Relaxed structures from a DFT study of one Fe atom on free-standing monolayer GaS with one S vacancy in the upper face

They can include metastable forms and reference structures, such as a clean host or a free molecule. Learned potentials proposed many of the starting structures, and made any amorphous part.

A slab (FeGa32S31), relaxed in r2SCAN+rVV10:
64
Lattice="14.3082 0 0 -7.1541 12.3913 0 0 0 19" pbc="T T F"
S 0.002 0.003 7.03
S 3.574 -0.001 7.126
S 7.15 0.007 7.145
S -1.788 3.126 7.082
S 1.785 3.098 7.126
S 5.358 3.095 7.135
S 8.937 3.098 7.131
S -3.574 6.198 7.122
S 0.006 6.204 7.119
S 3.579 6.19 7.145
S 7.15 6.193 7.13
S -5.341 9.281 7.079
S -1.779 9.296 7.119
S 1.793 9.297 7.126
S 5.354 9.283 7.087
S 3.561 12.389 7.089
Ga 12.527 1.04 8.106
Ga 7.163 10.329 8.102
Ga 1.762 1.018 8.187
Ga 5.351 1.032 8.212
Ga 8.951 1.032 8.203
Ga -0.003 4.138 8.19
Ga 3.568 4.12 8.212
Ga 7.146 4.128 8.205
Ga 10.734 4.13 8.188
Ga -1.783 7.232 8.193
Ga 1.789 7.234 8.202
Ga 5.368 7.239 8.202
Ga 8.944 7.233 8.187
Ga -3.573 10.322 8.188
Ga 0.004 10.326 8.202
Ga 3.587 10.333 8.184
Ga 12.606 1.03 10.54
Ga 7.194 10.403 10.535
Ga 1.631 0.943 10.638
Ga 8.96 1.038 10.645
Ga -0.006 4.138 10.63
Ga 7.142 4.125 10.644
Ga 10.731 4.132 10.626
Ga -1.781 7.234 10.632
Ga 1.794 7.238 10.639
Ga 5.378 7.244 10.644
Ga 8.943 7.23 10.626
Ga -3.574 10.32 10.629
Ga 0.011 10.328 10.639
Ga 3.608 10.346 10.626
Ga 5.336 1.029 10.651
Ga 3.558 4.108 10.65
S 7.155 0.005 11.707
S 10.796 0.019 11.691
S 1.751 3.057 11.698
S 5.353 3.092 11.727
S 8.943 3.103 11.71
S 12.519 3.091 11.685
S -3.575 6.199 11.699
S 0.005 6.202 11.71
S 3.581 6.197 11.707
S 7.158 6.197 11.71
S -1.782 9.297 11.709
S 1.815 9.31 11.704
S 5.415 9.345 11.69
S 8.935 9.3 11.684
S -3.631 12.381 11.698
Fe 7.004 12.304 11.97

A slab (FeGa32S31), relaxed in r2SCAN+rVV10:
64
Lattice="14.3082 0 0 -7.1541 12.3913 0 0 0 19" pbc="T T F"
S 0.009 0.052 6.969
S 1.795 3.146 7.064
S 5.369 3.111 7.134
S 12.498 3.128 7.09
S 0.001 6.205 7.133
S -5.355 9.31 7.118
S -1.771 9.285 7.123
S -3.537 12.375 7.074
S 0.016 12.387 7.148
S 8.931 3.106 7.154
S 3.597 6.225 7.204
S 7.134 6.222 7.184
S 10.712 6.211 7.162
S 1.807 9.29 7.178
S 5.393 9.336 7.234
S 3.578 12.363 7.163
Ga 1.803 1.05 8.074
Ga 12.562 1.049 8.124
Ga 5.365 1.037 8.19
Ga 8.956 1.033 8.202
Ga -0.005 4.128 8.173
Ga 3.567 4.123 8.209
Ga 7.142 4.144 8.231
Ga 10.729 4.138 8.214
Ga -1.787 7.231 8.215
Ga 1.775 7.224 8.246
Ga 8.931 7.268 8.232
Ga -3.56 10.325 8.194
Ga -0.001 10.317 8.221
Ga 7.22 10.445 8.199
Ga 5.375 7.271 8.287
Ga 3.578 10.321 8.284
Ga 1.74 0.859 10.534
Ga 12.628 0.925 10.571
Ga 5.355 1.033 10.626
Ga 8.913 1.058 10.637
Ga 3.526 4.048 10.646
Ga -0.022 4.061 10.612
Ga -3.569 10.305 10.637
Ga 7.397 10.971 10.583
Ga 7.134 4.149 10.669
Ga 10.725 4.112 10.651
Ga -1.8 7.204 10.654
Ga 1.746 7.179 10.683
Ga 5.347 7.228 10.728
Ga 8.899 7.31 10.666
Ga 3.505 10.239 10.726
Ga -0.032 10.301 10.657
S 1.721 2.931 11.653
S 12.521 2.994 11.678
S 5.348 3.084 11.723
S 8.927 3.101 11.734
S -0.036 6.112 11.724
S 3.533 6.118 11.729
S 10.699 6.199 11.707
S -1.806 9.267 11.735
S -5.422 9.414 11.677
S -3.579 12.384 11.684
S -0.01 12.386 11.71
S 7.156 6.207 11.763
S 1.697 9.239 11.774
S 3.475 12.376 11.874
S 5.188 9.162 12.031
Fe 5.485 11.343 11.982

A slab (FeGa32S31), relaxed in r2SCAN+rVV10:
64
Lattice="14.3082 0 0 -7.1541 12.3913 0 0 0 19" pbc="T T F"
S -7.104 12.378 6.968
S -1.769 3.104 7.118
S 1.796 3.147 7.074
S 5.38 3.1 7.134
S 0.002 6.221 7.123
S 3.582 6.218 7.148
S -5.349 9.265 7.09
S -1.779 9.295 7.134
S -3.531 12.378 7.064
S 7.19 0.008 7.205
S 10.782 0.008 7.234
S 8.957 3.073 7.185
S 7.156 6.187 7.154
S 10.735 6.177 7.161
S 1.796 9.317 7.179
S 5.342 9.314 7.163
Ga 1.811 1.042 8.074
Ga 7.19 10.36 8.124
Ga 5.355 1.034 8.209
Ga 12.657 1.036 8.198
Ga 3.581 4.133 8.19
Ga 7.161 4.119 8.231
Ga 10.761 4.106 8.232
Ga 0.009 4.152 8.194
Ga -1.785 7.234 8.215
Ga 1.781 7.237 8.221
Ga 5.374 7.245 8.202
Ga 8.949 7.228 8.214
Ga -3.581 10.329 8.173
Ga -0.01 10.322 8.246
Ga 8.985 1.025 8.287
Ga 3.574 10.336 8.284
Ga 1.615 1.083 10.534
Ga 13.202 0.926 10.582
Ga 5.27 1.035 10.646
Ga 3.573 4.127 10.626
Ga -0.013 4.153 10.637
Ga 5.373 7.196 10.637
Ga -3.647 10.347 10.612
Ga 7.117 10.479 10.57
Ga 8.934 1.022 10.728
Ga 7.161 4.109 10.67
Ga 10.781 4.057 10.666
Ga -1.815 7.236 10.654
Ga 1.752 7.218 10.657
Ga 8.924 7.238 10.651
Ga -0.063 10.319 10.683
Ga 3.466 10.313 10.726
S 3.4 0.031 11.653
S 7.065 0.006 11.729
S -1.712 2.994 11.677
S 1.782 3.106 11.684
S 5.346 3.095 11.723
S -0.031 6.199 11.735
S 3.568 6.195 11.71
S 7.15 6.186 11.734
S 10.719 6.171 11.707
S -1.878 9.31 11.724
S 8.854 9.352 11.678
S 8.954 3.099 11.763
S 1.696 9.247 11.774
S 5.302 9.219 11.874
Fe 5.414 11.477 11.982
S 3.375 12.308 12.032

A slab (FeGa32S31, net moment 2 μB), relaxed in r2SCAN+rVV10:
64
Lattice="14.3082 0 0 -7.1541 12.3913 0 0 0 19" pbc="T T F"
Fe -0.003 2.182 6.569
S -0.002 0.126 7.693
S -3.555 12.364 7.735
S 3.551 12.364 7.736
S -1.774 3.099 7.812
S 1.768 3.1 7.811
S 5.377 3.094 7.765
S 8.926 3.094 7.766
S -0.003 6.168 7.794
S 3.594 6.217 7.799
S 7.152 6.222 7.788
S 10.709 6.217 7.799
S -5.385 9.334 7.832
S -1.792 9.268 7.787
S 1.787 9.268 7.787
S 5.379 9.334 7.833
S -0.002 12.369 7.784
Ga 5.359 1.014 8.845
Ga 8.944 1.014 8.845
Ga 1.855 0.984 8.92
Ga 12.45 0.983 8.921
Ga 3.642 4.161 8.858
Ga 7.152 4.152 8.851
Ga 10.661 4.162 8.858
Ga -1.789 7.22 8.878
Ga 1.784 7.22 8.879
Ga 5.383 7.263 8.896
Ga 8.92 7.263 8.896
Ga -3.558 10.328 8.893
Ga -0.003 10.298 8.864
Ga 3.553 10.328 8.893
Ga 7.152 10.389 8.944
Ga -0.002 4.167 8.957
Ga 5.361 1.009 11.283
Ga 8.942 1.009 11.283
Ga 3.541 4.055 11.309
Ga 10.762 4.055 11.309
Ga 7.152 4.162 11.291
Ga -1.778 7.173 11.318
Ga 1.772 7.173 11.318
Ga 5.391 7.312 11.336
Ga 8.912 7.312 11.336
Ga -3.564 10.3 11.341
Ga -0.003 10.278 11.304
Ga 3.558 10.3 11.341
Ga 7.15 11.037 11.343
Ga 1.715 0.695 11.37
Ga 12.588 0.694 11.371
Ga -0.003 4.014 11.377
S 1.772 2.905 12.333
S 12.531 2.905 12.333
S 5.373 3.084 12.342
S 8.93 3.084 12.342
S 3.583 6.158 12.345
S 10.72 6.158 12.345
S 5.433 9.415 12.321
S 8.868 9.416 12.32
S -0.003 12.363 12.339
S -0.003 6.107 12.396
S 7.151 6.215 12.39
S -1.775 9.231 12.386
S 1.769 9.231 12.386
S -3.494 12.349 12.43
S 3.489 12.349 12.431

A slab (FeGa32S31), relaxed in r2SCAN+rVV10:
64
Lattice="14.3082 0 0 -7.1541 12.3913 0 0 0 19" pbc="T T F"
Fe 12.328 1.143 6.765
S -1.77 3.325 7.32
S 3.388 12.261 7.32
S 14.225 0.047 7.49
S 8.926 3.106 7.54
S -1.8 9.299 7.544
S 7.099 0.003 7.574
S 1.781 3.106 7.567
S 5.344 3.101 7.558
S 0.013 6.215 7.571
S 3.579 6.194 7.588
S 7.14 6.211 7.558
S 10.7 6.241 7.574
S -5.38 9.326 7.565
S 1.778 9.272 7.571
S 5.354 9.295 7.567
S -3.614 12.386 7.565
Ga 1.737 1.034 8.627
Ga 5.317 1.04 8.643
Ga 8.938 1.02 8.569
Ga -0.012 4.14 8.621
Ga 7.128 4.145 8.623
Ga 10.739 4.14 8.569
Ga -1.787 7.246 8.63
Ga 8.911 7.266 8.643
Ga -0.015 10.315 8.631
Ga 3.562 10.331 8.621
Ga 7.127 10.369 8.627
Ga 3.568 4.128 8.658
Ga 1.79 7.227 8.658
Ga 5.362 7.236 8.658
Ga -3.577 10.325 8.656
Ga 12.494 1.047 9.075
Ga 8.991 1.022 11.029
Ga 10.764 4.093 11.029
Ga 1.569 0.687 11.082
Ga 5.323 1.03 11.074
Ga -0.02 4.066 11.078
Ga 3.532 4.067 11.099
Ga 7.123 4.148 11.061
Ga -1.763 7.215 11.066
Ga 1.809 7.216 11.084
Ga 5.397 7.297 11.099
Ga 8.923 7.265 11.075
Ga -3.528 10.297 11.103
Ga 0.023 10.309 11.066
Ga 3.623 10.375 11.078
Ga 7.344 10.686 11.082
Ga 12.764 0.891 11.526
S 7.165 0.007 12.087
S 1.715 2.909 12.076
S 8.941 3.098 12.071
S 0.02 6.153 12.126
S 3.593 6.185 12.144
S 10.73 6.181 12.087
S 1.835 9.296 12.126
S 5.491 9.45 12.076
S -1.801 3.127 12.235
S 5.355 3.09 12.157
S 7.155 6.207 12.157
S -5.345 9.321 12.156
S -1.738 9.263 12.166
S -3.591 12.358 12.156
S 3.546 12.386 12.235

A slab (FeGa32S31, net moment 2 μB), relaxed in r2SCAN+rVV10:
64
Lattice="14.3082 0 0 -7.1541 12.3913 0 0 0 19" pbc="T T F"
Fe 12.289 0.957 6.742
S 3.238 12.217 7.079
S 14.277 0.008 7.391
S -5.336 9.274 7.439
S 5.346 9.275 7.429
S 7.064 0.008 7.538
S -1.758 3.124 7.503
S 5.34 3.085 7.509
S 8.938 3.098 7.496
S -0.005 6.174 7.517
S 3.568 6.17 7.508
S 7.144 6.183 7.483
S 10.733 6.187 7.511
S 1.754 9.242 7.49
S -1.804 9.284 7.481
S 3.509 0.001 7.558
S 1.778 3.091 7.561
Ga 8.952 0.991 8.492
Ga 8.929 7.233 8.549
Ga 7.154 10.302 8.471
Ga 3.556 10.361 8.456
Ga 1.702 1.02 8.632
Ga 5.297 1.038 8.623
Ga 3.58 4.124 8.618
Ga 7.128 4.122 8.568
Ga 10.719 4.125 8.574
Ga -1.784 7.234 8.582
Ga 1.785 7.208 8.585
Ga 5.356 7.227 8.553
Ga -3.584 10.305 8.592
Ga -0.023 10.306 8.56
Ga 0.029 4.147 8.65
Ga 12.629 1.101 9.039
Ga 3.673 10.431 10.92
Ga 7.345 10.539 10.934
Ga 9.057 1.025 10.961
Ga 7.127 4.122 11.006
Ga 10.761 4.128 11.024
Ga 8.935 7.247 10.983
Ga -1.758 7.252 11.022
Ga 1.829 7.253 11.012
Ga 5.396 7.274 10.992
Ga -3.546 10.319 11.037
Ga 0.033 10.333 10.99
Ga 1.373 0.73 11.07
Ga 5.291 1.032 11.052
Ga 3.54 4.081 11.058
Ga 0.006 4.153 11.105
Ga 12.925 1.063 11.473
S 5.488 9.427 11.947
S 7.198 0.024 12.011
S 8.949 3.087 12.032
S 1.89 9.359 12.005
S 10.865 0.038 12.105
S 1.733 2.969 12.066
S 5.356 3.095 12.125
S -3.577 6.22 12.051
S 3.604 6.21 12.079
S 7.159 6.201 12.063
S 0.042 6.25 12.111
S -5.349 9.292 12.076
S -1.738 9.308 12.102
S -3.681 12.372 12.083
S -1.792 3.238 12.258

A slab (FeGa32S31, net moment 2 μB), relaxed in r2SCAN+rVV10:
64
Lattice="14.3082 0 0 -7.1541 12.3913 0 0 0 19" pbc="T T F"
Fe 5.257 11.298 6.57
S -1.786 3.128 7.735
S -5.339 9.282 7.734
S 7.037 12.324 7.693
S 7.117 0.003 7.799
S 1.752 3.059 7.832
S 5.334 3.081 7.788
S 8.93 3.108 7.765
S -3.567 6.202 7.783
S 0.013 6.203 7.786
S 3.559 6.164 7.799
S 7.156 6.181 7.765
S -1.777 9.303 7.786
S 1.803 9.303 7.793
S 5.346 9.304 7.81
S -3.63 12.381 7.832
S 3.575 12.371 7.811
Ga 10.74 4.132 8.844
Ga 8.948 7.237 8.844
Ga 1.726 0.998 8.943
Ga 5.317 1.029 8.896
Ga 8.873 1.071 8.858
Ga 12.52 1.112 8.92
Ga -0.022 4.144 8.893
Ga 3.548 4.092 8.896
Ga 7.126 4.115 8.851
Ga -1.773 7.238 8.863
Ga 1.785 7.231 8.878
Ga 5.363 7.151 8.857
Ga -3.577 10.302 8.892
Ga -0.001 10.324 8.878
Ga 7.222 10.287 8.919
Ga 3.536 10.304 8.956
Ga 1.164 0.674 11.343
Ga 5.27 1.011 11.335
Ga 9.016 1.037 11.308
Ga 3.51 4.06 11.335
Ga 7.117 4.111 11.29
Ga 10.743 4.137 11.283
Ga 0.005 4.153 11.341
Ga -1.757 7.248 11.304
Ga 8.953 7.238 11.282
Ga 1.82 7.264 11.317
Ga 5.405 7.291 11.308
Ga -3.556 10.321 11.34
Ga 0.045 10.338 11.317
Ga 12.839 1.136 11.371
Ga 3.669 10.38 11.376
Ga 7.402 10.552 11.37
S 7.173 0.022 12.344
S 10.896 0.08 12.333
S 1.709 2.972 12.321
S 8.94 3.109 12.342
S -3.562 6.206 12.339
S 3.604 6.203 12.344
S 7.161 6.19 12.342
S 5.516 9.398 12.332
S -3.728 12.388 12.32
S 5.34 3.084 12.389
S -1.804 3.189 12.43
S 0.036 6.238 12.385
S -5.296 9.236 12.43
S -1.736 9.306 12.385
S 1.856 9.334 12.396

A slab (FeGa32S31), relaxed in r2SCAN+rVV10:
64
Lattice="14.3082 0 0 -7.1541 12.3913 0 0 0 19" pbc="T T F"
S -7.138 12.382 7.009
S 3.6 0.006 7.348
S 1.793 3.147 7.313
S 5.326 9.265 7.316
S 7.158 0.007 7.396
S -1.79 3.104 7.364
S 5.368 3.102 7.384
S 8.943 3.097 7.385
S -0.01 6.2 7.382
S 3.575 6.197 7.4
S 7.152 6.191 7.385
S 10.726 6.188 7.396
S -1.805 9.302 7.387
S 1.778 9.298 7.382
S 8.946 9.272 7.351
S 3.57 12.387 7.362
Ga 1.744 1.049 8.267
Ga 12.608 0.979 8.321
Ga 7.116 10.36 8.273
Ga 0 4.124 8.445
Ga -3.603 10.341 8.445
Ga 3.582 10.329 8.446
Ga 5.364 1.038 8.457
Ga 8.958 1.034 8.46
Ga 3.573 4.124 8.452
Ga 7.158 4.128 8.461
Ga 10.737 4.116 8.461
Ga -1.795 7.234 8.457
Ga 1.775 7.235 8.455
Ga 5.369 7.235 8.453
Ga 8.936 7.226 8.459
Ga -0.009 10.327 8.457
Fe -7.078 12.352 9.683
Ga 12.713 0.915 10.948
Ga 5.352 1.043 10.895
Ga 8.971 1.036 10.898
Ga -0.002 4.114 10.886
Ga 3.574 4.115 10.892
Ga 7.16 4.127 10.899
Ga 10.742 4.103 10.898
Ga -1.798 7.235 10.892
Ga 1.774 7.235 10.89
Ga 5.377 7.239 10.892
Ga 8.926 7.236 10.896
Ga -3.619 10.35 10.884
Ga -0.012 10.328 10.892
Ga 3.588 10.334 10.887
Ga 1.649 1.01 10.994
Ga 7.098 10.466 10.992
S 10.79 0.008 11.948
S 12.542 3.038 11.945
S 3.575 6.196 11.943
S 3.53 0.025 11.957
S 7.156 0.007 11.956
S 1.78 3.094 11.991
S 5.365 3.101 11.973
S 8.947 3.095 11.979
S -0.011 6.191 11.959
S 7.15 6.194 11.974
S 10.725 6.19 11.956
S -1.82 9.31 11.954
S 1.785 9.302 11.96
S 5.364 9.304 11.991
S 8.895 9.324 11.954

A slab (FeGa32S31), relaxed in r2SCAN+rVV10:
64
Lattice="14.3082 0 0 -7.1541 12.3913 0 0 0 19" pbc="T T F"
S 0.163 0.086 6.985
S 10.536 0.029 7.119
S 5.314 9.127 7.144
Fe 5.367 11.381 7.159
S 3.588 0.004 7.394
S 7.128 0.013 7.417
S 1.794 3.11 7.397
S 5.362 3.098 7.404
S 8.926 3.109 7.405
S 12.515 3.096 7.363
S -0.01 6.193 7.374
S 3.575 6.173 7.418
S 7.151 6.181 7.405
S 10.723 6.193 7.412
S -1.796 9.288 7.372
S 1.762 9.276 7.353
S 8.938 9.293 7.367
Ga 1.748 1.01 8.409
Ga 12.597 1.02 8.397
Ga -0.01 4.135 8.45
Ga 1.775 7.23 8.45
Ga -3.578 10.32 8.448
Ga -0.006 10.316 8.446
Ga 3.55 10.319 8.411
Ga 7.173 10.403 8.391
Ga 5.349 1.041 8.485
Ga 8.942 1.033 8.46
Ga 3.574 4.116 8.485
Ga 7.143 4.127 8.484
Ga 10.735 4.115 8.463
Ga -1.786 7.232 8.461
Ga 5.364 7.227 8.469
Ga 8.929 7.241 8.464
Ga 7.196 10.572 10.85
Ga 1.526 0.88 10.863
Ga 5.32 1.042 10.918
Ga 9.002 1.032 10.898
Ga 12.758 0.951 10.857
Ga -0.005 4.132 10.888
Ga 3.56 4.088 10.918
Ga 7.142 4.126 10.923
Ga 10.753 4.099 10.901
Ga -1.781 7.235 10.901
Ga 1.783 7.236 10.889
Ga 5.391 7.279 10.905
Ga 8.924 7.264 10.902
Ga -3.579 10.326 10.886
Ga 0.003 10.32 10.885
Ga 3.58 10.329 10.851
S 3.46 0.004 11.926
S 7.166 0.004 11.941
S 10.863 0.004 11.901
S 1.731 2.994 11.923
S 3.583 6.204 11.947
S -5.409 9.372 11.95
S 5.432 9.406 11.902
S -1.745 3.026 11.955
S 5.354 3.093 12.015
S 8.953 3.089 11.977
S 0.005 6.192 11.976
S 7.152 6.211 11.982
S 10.728 6.196 11.956
S -1.79 9.303 11.975
S 1.804 9.305 11.964
